Relaxed surfaces of Sc5As2S (Pnma)

Miller indices refer to the conventional cell with roughly a = 10.7 Å, b = 8.0 Å, c = 7.1 Å. A slab's termination, or an adsorbate's site, needn't be the most stable one. Unless it was free, the lattice is the bulk crystal's, which may come from another functional.

A (011) slab with SSc5 beyond the crystal's formula (As30S16Sc80), relaxed in r2SCAN:
126
Lattice="10.7179 0 0 0 21.3222 0 0 0 24.6583" pbc="T T F"
As 3.482 3.764 7.5
As 1.888 9.08 7.496
As 3.484 14.339 7.49
Sc 3.088 6.46 7.725
Sc 2.275 11.766 7.729
Sc 3.161 16.941 7.703
Sc 2.306 1.21 7.76
S 10.562 1.771 7.873
S 5.496 7.121 7.948
S 10.597 12.466 7.948
S 5.532 17.778 7.88
Sc 5.327 1.881 8.063
Sc 0.019 7.226 8.058
Sc 5.363 12.527 8.079
Sc 0.102 17.956 8.085
Sc 0.791 14.852 8.246
Sc 0.786 4.142 8.266
Sc 4.564 9.475 8.28
Sc 4.629 20.142 8.275
Sc 6.006 4.759 8.831
Sc 10.091 10.098 8.838
Sc 6.015 15.415 8.843
Sc 9.993 20.801 8.936
Sc 8.573 2.652 9.191
As 8.902 5.479 9.238
Sc 7.517 7.99 9.195
Sc 8.575 13.328 9.19
As 8.948 16.165 9.216
Sc 7.527 18.643 9.195
As 7.167 0.147 9.258
As 7.191 10.806 9.256
As 3.551 0.969 10.097
As 1.82 6.292 10.083
As 3.548 11.625 10.099
As 1.851 16.964 10.075
Sc 2.183 19.791 10.247
Sc 3.143 3.76 10.271
Sc 2.219 9.097 10.277
Sc 3.156 14.438 10.266
Sc 0.731 1.736 10.436
Sc 4.615 17.719 10.42
Sc 4.628 7.05 10.481
Sc 0.74 12.391 10.477
Sc 6.079 2.278 11.035
Sc 10.011 7.636 11.006
Sc 6.089 12.957 11.028
Sc 10.029 18.319 11.009
Sc 10.715 4.55 11.165
Sc 5.364 9.881 11.182
Sc 0.013 15.229 11.15
Sc 5.345 20.523 11.154
S 5.232 4.692 11.335
S 0.146 10.047 11.368
S 5.23 15.371 11.364
S 0.155 20.748 11.431
Sc 7.622 5.147 11.721
Sc 8.465 10.468 11.739
Sc 7.63 15.821 11.694
Sc 8.451 21.142 11.73
As 8.866 2.643 11.904
As 7.224 7.963 11.906
As 8.875 13.302 11.894
As 7.211 18.625 11.894
As 1.852 3.246 12.755
As 3.507 8.587 12.764
As 1.843 13.909 12.764
As 3.494 19.248 12.753
Sc 3.096 0.742 12.938
Sc 2.267 6.069 12.928
Sc 2.253 16.743 12.92
Sc 3.088 11.39 12.964
S 10.562 6.463 13.228
S 5.486 1.197 13.323
S 5.487 11.84 13.295
S 10.572 17.164 13.291
Sc 0.003 1.339 13.493
Sc 5.373 6.688 13.504
Sc 10.705 11.982 13.508
Sc 5.353 17.33 13.477
Sc 4.639 3.611 13.623
Sc 0.689 8.892 13.649
Sc 4.629 14.254 13.63
Sc 0.707 19.576 13.652
Sc 9.987 4.153 14.222
Sc 6.102 9.492 14.238
Sc 9.978 14.82 14.181
Sc 6.089 20.162 14.178
Sc 7.575 2.129 14.388
Sc 8.535 7.42 14.411
Sc 7.561 12.773 14.393
Sc 8.499 18.115 14.381
As 7.167 4.92 14.562
As 8.867 10.247 14.583
As 7.17 15.587 14.56
As 8.898 20.919 14.575
As 1.816 0.41 15.421
As 3.551 5.742 15.4
As 1.77 11.047 15.442
As 3.527 16.406 15.402
Sc 2.145 3.237 15.467
Sc 3.191 8.568 15.463
Sc 2.142 13.883 15.468
Sc 3.201 19.222 15.463
Sc 0.725 6.41 15.722
Sc 4.712 1.13 15.827
Sc 4.703 11.796 15.816
Sc 0.627 17.113 15.82
Sc 9.932 1.747 16.392
Sc 6.089 7.07 16.383
Sc 9.927 12.359 16.412
Sc 6.154 17.736 16.378
Sc 5.391 4.008 16.596
Sc 10.616 9.255 16.574
Sc 5.355 14.684 16.579
Sc 10.699 19.985 16.6
S 0.121 14.745 16.711
S 5.222 20.09 16.711
S 0.155 4.118 16.785
S 5.186 9.433 16.778
Sc 8.412 4.679 16.898
Sc 8.443 15.445 16.929
Sc 7.63 20.751 16.934
Sc 7.556 10.27 16.956
As 7.236 2.125 17.159
As 7.234 12.872 17.168
As 8.83 18.131 17.162

A (011) slab with S7Sc15 beyond the crystal's formula (As26S20Sc80), relaxed in r2SCAN:
126
Lattice="10.7179 0 0 0 21.3222 0 0 0 27.4187" pbc="T T F"
S 4.343 5.527 7.674
S 1.111 20.988 7.694
As 1.778 3.176 8.886
Sc 2.212 5.763 8.939
Sc 3.014 0.669 8.965
S 5.485 1.204 9.177
Sc 3.228 10.843 9.206
Sc 2.039 15.899 9.196
Sc 10.708 1.227 9.339
S 10.57 6.62 9.262
S 5.549 11.878 9.328
S 10.48 17.073 9.278
Sc 4.585 3.626 9.405
Sc 5.304 6.822 9.494
Sc 0.276 12.202 9.53
Sc 5.018 17.364 9.483
Sc 0.743 19.391 9.519
Sc 0.649 9.037 9.697
Sc 4.657 14.237 9.745
Sc 10.043 4.23 10.148
Sc 6.047 20.219 10.283
Sc 6.178 9.639 10.405
Sc 7.492 2.095 10.467
Sc 9.909 14.875 10.474
As 7.16 4.97 10.56
Sc 8.573 7.456 10.588
Sc 8.519 18.049 10.621
As 8.887 20.871 10.595
As 8.971 10.33 10.676
Sc 7.506 12.768 10.708
As 7.065 15.611 10.669
As 1.827 0.392 11.347
As 3.492 5.789 11.36
As 1.865 11.074 11.534
As 3.45 16.342 11.511
Sc 2.219 3.23 11.566
Sc 3.216 8.62 11.628
Sc 3.152 19.187 11.613
Sc 4.627 1.19 11.714
Sc 2.143 13.891 11.736
Sc 0.747 6.525 11.783
Sc 0.734 17.122 11.821
Sc 4.602 11.832 11.891
Sc 9.971 1.762 12.289
Sc 5.35 4.022 12.423
Sc 6.102 7.132 12.391
Sc 5.983 17.781 12.359
Sc 10.017 12.425 12.486
Sc 0.015 19.968 12.476
S 0.133 4.157 12.649
Sc 0.011 9.325 12.596
Sc 5.337 14.643 12.626
S 5.139 20.239 12.816
S 5.242 9.532 12.875
Sc 8.456 4.615 13.042
S 0.118 14.865 12.961
Sc 7.606 20.575 13.07
As 7.204 2.111 13.185
Sc 7.655 9.954 13.197
Sc 8.387 15.289 13.202
As 8.857 7.424 13.306
As 8.875 18.092 13.314
As 7.194 12.754 13.411
As 3.524 2.679 14.007
As 1.861 8.01 14.113
As 1.843 18.664 14.105
Sc 2.331 0.144 14.216
Sc 3.062 5.479 14.222
As 3.513 13.323 14.234
Sc 3.112 16.18 14.348
Sc 2.262 10.818 14.377
S 10.6 0.569 14.458
S 5.476 5.901 14.544
S 5.579 16.517 14.603
Sc 5.381 0.791 14.793
Sc 10.707 6.108 14.823
S 10.585 11.276 14.769
Sc 0.701 3.008 14.932
Sc 10.703 16.787 14.943
Sc 4.615 8.301 15.027
Sc 5.368 11.411 14.996
Sc 0.747 13.672 15.13
Sc 4.735 18.975 15.06
Sc 6.115 3.601 15.528
Sc 9.971 8.908 15.636
Sc 9.984 19.633 15.598
Sc 8.575 1.542 15.683
Sc 6.091 14.243 15.705
Sc 7.502 6.813 15.791
Sc 7.566 17.569 15.805
As 8.852 4.359 15.885
Sc 8.499 12.203 15.853
As 7.268 20.414 15.908
As 7.226 9.644 16.059
As 8.891 15.041 16.072
Sc 3.211 2.665 16.711
As 1.747 5.104 16.742
Sc 2.145 7.977 16.831
As 1.831 15.885 16.824
Sc 2.199 18.707 16.797
As 3.653 21.145 16.75
Sc 0.809 0.559 16.944
As 3.558 10.463 16.859
Sc 4.54 5.794 17.014
Sc 3.226 13.338 16.952
Sc 4.67 16.537 17.136
Sc 0.675 11.204 17.271
Sc 6.061 1.196 17.673
Sc 10.069 6.397 17.722
Sc 10.442 3.231 17.889
Sc 5.414 8.611 17.925
Sc 9.975 17.364 17.899
Sc 5.7 19.392 17.936
Sc 6.133 11.807 18.014
S 5.169 3.555 18.091
Sc 0.01 14.206 18.079
S 0.238 19.682 18.14
Sc 7.49 4.591 18.212
S 0.148 8.813 18.157
S 5.233 14.229 18.241
Sc 8.679 20.856 18.222
Sc 8.506 9.671 18.48
As 8.94 12.257 18.533
Sc 7.704 14.765 18.453
S 6.375 9.906 19.745
S 9.607 15.767 19.725

A (011) slab with S5Sc7 beyond the crystal's formula (As30S20Sc82), relaxed in r2SCAN:
132
Lattice="10.7179 0 0 0 21.3222 0 0 0 27.4187" pbc="T T F"
S 4.212 5.083 7.718
S 0.612 21.191 7.702
Sc 8.855 20.561 8.127
Sc 3.076 0.267 8.94
As 1.896 13.801 8.93
As 3.528 19.014 8.889
Sc 2.308 6.027 9.035
As 3.483 8.582 8.956
Sc 2.339 16.467 9.109
S 5.478 1.076 9.192
S 10.566 6.561 9.248
Sc 3.095 11.249 9.177
Sc 5.328 6.614 9.382
S 5.505 11.879 9.396
S 10.67 17.093 9.385
Sc 5.476 17.254 9.405
Sc 0.008 1.426 9.548
Sc 4.615 3.43 9.491
Sc 0.006 11.956 9.477
Sc 0.745 19.453 9.613
Sc 0.798 8.919 9.679
Sc 4.591 14.225 9.728
Sc 9.93 4.259 10.239
Sc 6.02 9.52 10.215
Sc 10.083 14.789 10.226
Sc 6.03 20.092 10.162
Sc 7.539 2.032 10.435
Sc 8.594 18.131 10.435
Sc 8.543 7.411 10.535
As 7.15 4.88 10.576
Sc 7.531 12.728 10.628
As 8.891 10.226 10.66
As 7.223 15.537 10.669
As 8.923 20.929 10.73
As 1.825 0.379 11.402
As 3.519 5.732 11.424
As 1.817 11.055 11.526
As 3.588 16.359 11.499
Sc 2.155 3.216 11.564
Sc 3.149 19.159 11.632
Sc 4.564 1.108 11.724
Sc 3.135 8.53 11.695
Sc 2.243 13.836 11.718
Sc 0.72 6.488 11.811
Sc 0.77 17.101 11.885
Sc 4.649 11.783 11.953
Sc 9.975 1.736 12.432
Sc 5.319 3.922 12.406
Sc 6.081 6.988 12.43
Sc 6.121 17.669 12.424
Sc 10.012 12.343 12.457
Sc 10.716 9.292 12.57
Sc 5.394 14.62 12.626
Sc 0.027 19.962 12.552
S 0.105 4.154 12.697
S 5.272 9.389 12.676
S 0.12 14.758 12.709
S 5.236 20.09 12.679
Sc 8.426 4.586 13.064
Sc 7.61 20.563 13.093
As 7.186 2.058 13.192
Sc 7.617 9.9 13.166
Sc 8.465 15.211 13.172
As 8.866 18.052 13.247
As 8.858 7.391 13.253
As 7.241 12.707 13.356
As 3.477 2.726 14.063
Sc 2.253 0.222 14.247
As 1.86 8.042 14.166
As 3.532 13.375 14.226
As 1.852 18.703 14.172
Sc 3.101 5.533 14.253
Sc 3.108 16.192 14.326
Sc 2.292 10.847 14.354
S 10.598 0.675 14.71
S 5.446 6.045 14.743
S 10.613 11.279 14.721
S 5.482 16.666 14.74
Sc 5.324 0.813 14.793
Sc 0.002 6.141 14.848
Sc 10.691 16.793 14.867
Sc 0.706 3.09 14.961
Sc 4.637 8.446 14.989
Sc 5.398 11.511 15.013
Sc 0.743 13.697 14.986
Sc 4.597 19.087 14.995
Sc 6.069 3.651 15.466
Sc 9.948 19.654 15.534
Sc 9.998 8.945 15.608
Sc 8.475 1.597 15.701
Sc 7.582 6.903 15.724
Sc 6.154 14.325 15.695
Sc 7.568 17.596 15.787
As 8.901 4.378 15.892
Sc 8.563 12.217 15.855
As 7.13 20.397 15.92
As 7.199 9.701 15.994
As 8.893 15.054 16.017
As 1.795 15.826 16.689
As 3.495 21.219 16.749
Sc 3.187 2.706 16.791
As 1.827 5.207 16.759
As 3.568 10.553 16.843
Sc 2.174 8.023 16.884
Sc 3.179 13.401 16.983
Sc 2.124 18.625 16.983
Sc 0.635 0.644 17.192
Sc 4.698 5.913 17.204
Sc 0.788 11.174 17.179
Sc 4.688 16.663 17.257
Sc 6.127 1.208 17.691
Sc 9.92 6.514 17.74
Sc 9.973 17.302 17.806
Sc 10.712 3.477 17.942
Sc 6.103 12.004 17.928
Sc 10.71 14.007 17.871
S 5.213 3.554 18.023
Sc 5.39 8.82 18.036
Sc 5.242 19.501 18.013
S 0.048 19.663 18.034
Sc 7.623 4.185 18.241
S 0.152 8.873 18.171
S 5.24 14.358 18.227
Sc 8.379 20.288 18.31
Sc 8.41 9.406 18.384
As 8.822 1.632 18.488
As 7.235 6.852 18.463
Sc 7.642 15.166 18.479
As 7.19 17.742 18.529
Sc 1.863 16.194 19.291
S 6.506 10.35 19.7
S 10.106 15.565 19.717

A (011) slab with S4Sc10 beyond the crystal's formula (As12S10Sc40), relaxed in r2SCAN:
62
Lattice="10.6611 0 0 0 10.7179 0 0 0 27.4187" pbc="T T F"
S 10.175 4.153 7.754
Sc 10.12 2.057 9.072
Sc 4.697 3.274 9.144
S 8.886 10.547 9.244
S 3.592 5.576 9.272
Sc 3.238 0.337 9.436
Sc 1.209 4.738 9.539
Sc 8.624 5.113 9.463
Sc 6.457 0.67 9.636
Sc 5.831 6.177 10.374
Sc 0.511 9.947 10.362
As 10.464 7.099 10.606
Sc 2.666 7.54 10.633
Sc 7.996 8.568 10.595
As 5.119 8.993 10.597
As 4.367 1.892 11.448
As 9.681 3.457 11.398
Sc 1.514 2.182 11.577
Sc 6.825 3.211 11.63
Sc 8.91 0.741 11.77
Sc 3.604 4.618 11.804
Sc 2.965 10.069 12.337
Sc 8.306 6.077 12.372
Sc 6.108 0.021 12.547
Sc 0.769 5.336 12.524
S 0.528 0.201 12.891
S 5.885 5.246 12.869
Sc 5.458 7.69 13.149
Sc 0.154 8.449 13.104
As 2.656 7.205 13.323
As 8 8.866 13.308
As 7.433 1.852 14.11
As 2.116 3.513 14.096
Sc 4.618 2.269 14.315
Sc 9.975 3.028 14.27
S 9.548 5.472 14.55
S 4.245 10.517 14.527
Sc 4.003 5.382 14.894
Sc 9.325 10.697 14.871
Sc 7.127 4.641 15.047
Sc 1.807 0.649 15.082
Sc 1.168 6.1 15.615
Sc 6.523 9.977 15.649
Sc 8.609 7.507 15.789
Sc 3.258 8.536 15.842
As 5.752 7.26 16.021
As 0.405 8.826 15.97
As 10.314 1.725 16.822
Sc 7.437 2.149 16.824
Sc 2.106 3.178 16.786
As 4.969 3.618 16.813
Sc 9.602 4.541 17.045
Sc 4.262 0.771 17.057
Sc 8.977 10.048 17.782
Sc 3.563 5.98 17.879
Sc 6.81 5.604 17.956
Sc 1.535 10.38 17.983
S 1.18 5.142 18.147
S 6.547 0.171 18.175
Sc 0.075 7.444 18.274
Sc 5.313 8.661 18.346
S 5.258 6.565 19.665

A (011) slab with SSc5 beyond the crystal's formula (As14S8Sc40), relaxed in r2SCAN:
62
Lattice="10.6611 0 0 0 10.7179 0 0 0 24.6583" pbc="T T F"
As 6.976 3.486 7.484
Sc 4.371 3.168 7.693
Sc 9.496 2.297 7.764
S 3.544 5.54 7.894
S 8.873 10.57 7.882
Sc 3.355 0.107 8.079
Sc 8.806 5.347 8.077
Sc 6.477 0.783 8.24
Sc 1.184 4.64 8.288
Sc 5.903 6.028 8.848
Sc 0.504 10.001 8.95
Sc 2.672 7.534 9.215
Sc 7.992 8.588 9.204
As 5.148 8.95 9.217
As 10.509 7.182 9.285
As 4.361 1.859 10.056
As 9.696 3.555 10.098
Sc 1.527 2.184 10.242
Sc 6.888 3.159 10.253
Sc 8.912 0.742 10.436
Sc 3.601 4.618 10.424
Sc 8.362 6.09 11.03
Sc 2.974 10.049 10.986
Sc 6.093 0.007 11.151
Sc 0.793 5.354 11.18
S 5.947 5.232 11.362
S 0.544 0.18 11.468
Sc 5.493 7.639 11.705
Sc 0.186 8.458 11.762
As 2.69 7.227 11.918
As 8.005 8.872 11.915
As 7.428 1.845 12.743
As 2.082 3.491 12.74
Sc 4.586 2.26 12.896
Sc 9.941 3.079 12.954
S 4.228 10.538 13.19
S 9.486 5.486 13.296
Sc 3.979 5.364 13.478
Sc 9.34 10.711 13.507
Sc 7.072 4.628 13.628
Sc 1.798 0.669 13.672
Sc 1.171 6.1 14.235
Sc 6.521 9.976 14.222
Sc 8.545 7.558 14.406
Sc 3.245 8.534 14.416
As 5.738 7.163 14.56
As 0.411 8.859 14.602
As 10.285 1.768 15.441
Sc 2.1 3.184 15.443
As 4.925 3.536 15.374
Sc 7.441 2.13 15.454
Sc 4.268 0.717 15.708
Sc 9.531 4.69 15.81
Sc 3.588 6.078 16.37
Sc 8.956 9.935 16.418
Sc 6.627 5.371 16.581
Sc 1.417 10.611 16.579
S 6.56 0.147 16.776
S 1.228 5.178 16.764
Sc 5.937 8.421 16.894
Sc 0.401 7.55 16.965
As 8.457 7.232 17.174

A (011) slab with S5Sc15 beyond the crystal's formula (As26S18Sc80), relaxed in r2SCAN:
124
Lattice="10.7179 0 0 0 21.3222 0 0 0 27.4187" pbc="T T F"
S 4.352 0.729 7.682
As 1.799 19.652 8.849
Sc 2.21 0.93 8.931
Sc 3.05 17.155 9.097
Sc 3.25 6.038 9.184
Sc 2.061 11.171 9.159
S 10.517 12.378 9.234
S 5.503 17.754 9.22
S 10.578 1.824 9.259
S 5.561 7.104 9.301
Sc 10.715 17.798 9.426
Sc 4.595 20.156 9.433
Sc 5.294 2.04 9.502
Sc 0.303 7.427 9.493
Sc 5.053 12.626 9.46
Sc 0.769 14.727 9.607
Sc 0.656 4.252 9.683
Sc 4.677 9.478 9.688
Sc 10.057 20.76 10.19
Sc 6.06 15.466 10.309
Sc 6.188 4.864 10.397
Sc 9.937 10.137 10.408
Sc 7.488 18.657 10.538
As 7.158 0.193 10.585
Sc 8.585 2.676 10.592
As 7.077 10.854 10.624
Sc 8.547 13.3 10.604
As 8.884 16.126 10.629
As 8.984 5.558 10.656
Sc 7.522 8.006 10.674
As 3.488 0.998 11.359
As 1.809 16.946 11.424
As 1.878 6.302 11.505
As 3.458 11.602 11.467
Sc 3.224 3.846 11.624
Sc 3.165 14.454 11.629
Sc 2.211 19.759 11.567
Sc 2.159 9.134 11.673
Sc 0.756 1.752 11.774
Sc 0.735 12.388 11.786
Sc 4.618 17.734 11.766
Sc 4.614 7.066 11.855
Sc 6.001 13.009 12.348
Sc 9.989 18.321 12.338
Sc 6.108 2.367 12.394
Sc 10.04 7.673 12.427
Sc 0.012 15.19 12.514
Sc 5.346 20.57 12.456
Sc 0.016 4.557 12.585
Sc 5.339 9.884 12.583
S 0.16 20.73 12.712
S 5.171 15.453 12.837
S 5.248 4.774 12.878
S 0.157 10.117 12.913
Sc 8.418 10.52 13.132
Sc 7.624 15.811 13.113
Sc 8.459 21.156 13.06
Sc 7.672 5.197 13.186
As 7.198 18.662 13.242
As 8.857 2.657 13.313
As 8.86 13.316 13.306
As 7.203 7.996 13.376
As 3.515 19.215 14.043
As 1.861 3.232 14.106
As 1.857 13.895 14.113
Sc 3.046 0.692 14.233
As 3.52 8.549 14.177
Sc 3.094 11.4 14.306
Sc 2.3 16.691 14.286
Sc 2.259 6.055 14.359
S 5.47 1.115 14.541
S 10.561 17.094 14.505
S 5.547 11.759 14.582
S 10.558 6.482 14.706
Sc 10.702 1.332 14.834
Sc 5.379 17.327 14.836
Sc 10.706 12.021 14.905
Sc 4.61 3.522 15.024
Sc 5.372 6.641 14.962
Sc 0.678 19.539 14.992
Sc 0.729 8.89 15.081
Sc 4.717 14.202 15.07
Sc 9.962 4.137 15.645
Sc 9.983 14.823 15.633
Sc 6.103 20.145 15.564
Sc 6.1 9.478 15.652
Sc 8.559 18.077 15.746
Sc 7.494 2.043 15.794
Sc 7.553 12.757 15.79
Sc 8.507 7.452 15.852
As 8.84 20.909 15.914
As 8.909 10.265 15.995
As 7.26 15.61 15.952
As 7.23 4.891 16.06
Sc 3.196 19.205 16.745
As 1.734 0.331 16.763
Sc 2.133 3.213 16.827
As 3.56 5.696 16.833
As 1.833 11.085 16.79
Sc 2.171 13.911 16.814
As 3.641 16.357 16.795
Sc 3.23 8.555 16.881
Sc 4.529 1.025 17.022
Sc 0.781 17.074 17.011
Sc 4.658 11.745 17.11
Sc 0.661 6.451 17.229
Sc 10.062 1.637 17.736
Sc 6.041 17.733 17.73
Sc 9.949 12.484 17.812
Sc 5.424 3.849 17.917
Sc 10.415 19.784 17.926
Sc 6.123 7.055 17.985
Sc 0.003 9.413 17.993
Sc 5.664 14.585 17.959
S 5.157 20.107 18.118
S 0.14 4.065 18.16
S 5.215 9.457 18.199
S 0.201 14.833 18.185
Sc 7.467 21.174 18.235
Sc 7.668 10.056 18.322
Sc 8.657 16.04 18.259
Sc 8.508 4.959 18.487
As 8.919 7.559 18.57
S 6.366 5.16 19.736

A (011) slab with N added as an adsorbate (As16NS8Sc40), relaxed in RPBE with the first 42 atoms held:
65
Lattice="10.797 0 0 0 10.8417 0 0 0 24.7713" pbc="T T F"
As 1.588 1.906 6.242
As 6.986 3.515 6.242
Sc 9.647 2.293 6.498
Sc 4.248 3.128 6.498
S 3.575 5.563 6.684
S 8.974 10.699 6.684
Sc 3.478 0.034 6.834
Sc 8.876 5.387 6.834
Sc 6.593 0.807 7.032
Sc 1.194 4.614 7.032
Sc 5.973 6.051 7.595
Sc 0.575 10.212 7.595
As 10.655 7.258 7.986
Sc 2.707 7.603 7.951
Sc 8.105 8.659 7.951
As 5.256 9.005 7.986
As 4.408 1.83 8.877
As 9.807 3.59 8.877
Sc 1.574 2.247 9.062
Sc 6.972 3.174 9.062
Sc 9.048 0.742 9.258
Sc 3.649 4.679 9.258
Sc 8.48 6.146 9.82
Sc 3.082 10.116 9.82
Sc 0.786 5.423 9.954
Sc 6.184 10.84 9.954
S 0.638 0.133 10.142
S 6.036 5.288 10.142
Sc 5.589 7.708 10.503
Sc 0.19 8.555 10.503
As 2.737 7.29 10.682
As 8.135 8.972 10.682
As 7.493 1.869 11.589
As 2.094 3.551 11.589
Sc 4.641 2.287 11.769
Sc 10.039 3.134 11.769
S 9.592 5.553 12.13
S 4.193 10.709 12.13
Sc 9.444 0.002 12.318
Sc 4.045 5.419 12.318
Sc 1.749 0.725 12.451
Sc 7.148 4.695 12.451
Sc 1.19 6.206 12.986
Sc 6.57 10.082 13.022
Sc 8.678 7.714 13.188
Sc 3.259 8.597 13.207
As 5.822 7.222 13.404
As 0.426 9.018 13.388
As 10.361 1.805 14.273
Sc 7.478 2.159 14.3
Sc 2.026 3.241 14.305
As 4.731 3.56 14.371
N 7.774 4.147 14.573
Sc 9.676 4.814 14.623
Sc 4.228 0.645 14.673
Sc 3.571 6.223 15.228
Sc 9.001 10.024 15.244
Sc 1.328 10.8 15.433
Sc 6.632 5.432 15.487
S 6.618 0.13 15.614
S 1.222 5.289 15.601
Sc 0.551 7.73 15.764
Sc 5.952 8.55 15.784
As 8.601 7.332 16.022
As 3.219 8.936 16.025

A (011) slab with N added as an adsorbate (As16NS8Sc40), relaxed in RPBE with the first 42 atoms held:
65
Lattice="10.797 0 0 0 10.8417 0 0 0 24.7713" pbc="T T F"
As 1.588 1.906 6.242
As 6.986 3.515 6.242
Sc 9.647 2.293 6.498
Sc 4.248 3.128 6.498
S 3.575 5.563 6.684
S 8.974 10.699 6.684
Sc 3.478 0.034 6.834
Sc 8.876 5.387 6.834
Sc 6.593 0.807 7.032
Sc 1.194 4.614 7.032
Sc 5.973 6.051 7.595
Sc 0.575 10.212 7.595
As 10.655 7.258 7.986
Sc 2.707 7.603 7.951
Sc 8.105 8.659 7.951
As 5.256 9.005 7.986
As 4.408 1.83 8.877
As 9.807 3.59 8.877
Sc 1.574 2.247 9.062
Sc 6.972 3.174 9.062
Sc 9.048 0.742 9.258
Sc 3.649 4.679 9.258
Sc 8.48 6.146 9.82
Sc 3.082 10.116 9.82
Sc 0.786 5.423 9.954
Sc 6.184 10.84 9.954
S 0.638 0.133 10.142
S 6.036 5.288 10.142
Sc 5.589 7.708 10.503
Sc 0.19 8.555 10.503
As 2.737 7.29 10.682
As 8.135 8.972 10.682
As 7.493 1.869 11.589
As 2.094 3.551 11.589
Sc 4.641 2.287 11.769
Sc 10.039 3.134 11.769
S 9.592 5.553 12.13
S 4.193 10.709 12.13
Sc 9.444 0.002 12.318
Sc 4.045 5.419 12.318
Sc 1.749 0.725 12.451
Sc 7.148 4.695 12.451
Sc 1.177 6.179 13.025
Sc 6.574 10.104 12.996
Sc 8.666 7.67 13.205
Sc 3.277 8.591 13.179
As 0.449 8.965 13.315
As 5.833 7.246 13.381
As 10.367 1.859 14.262
Sc 7.517 2.182 14.308
Sc 2.102 3.27 14.32
As 4.958 3.572 14.267
Sc 4.286 0.646 14.662
Sc 9.63 4.778 14.666
Sc 3.594 6.275 15.251
Sc 6.704 5.411 15.42
Sc 9.067 10.034 15.395
Sc 1.337 10.839 15.55
S 6.643 0.144 15.583
S 1.22 5.339 15.594
Sc 6.014 8.535 15.752
As 8.57 7.22 16.004
Sc 0.474 7.889 15.962
As 3.329 8.949 15.985
N 10.766 9.764 16.424
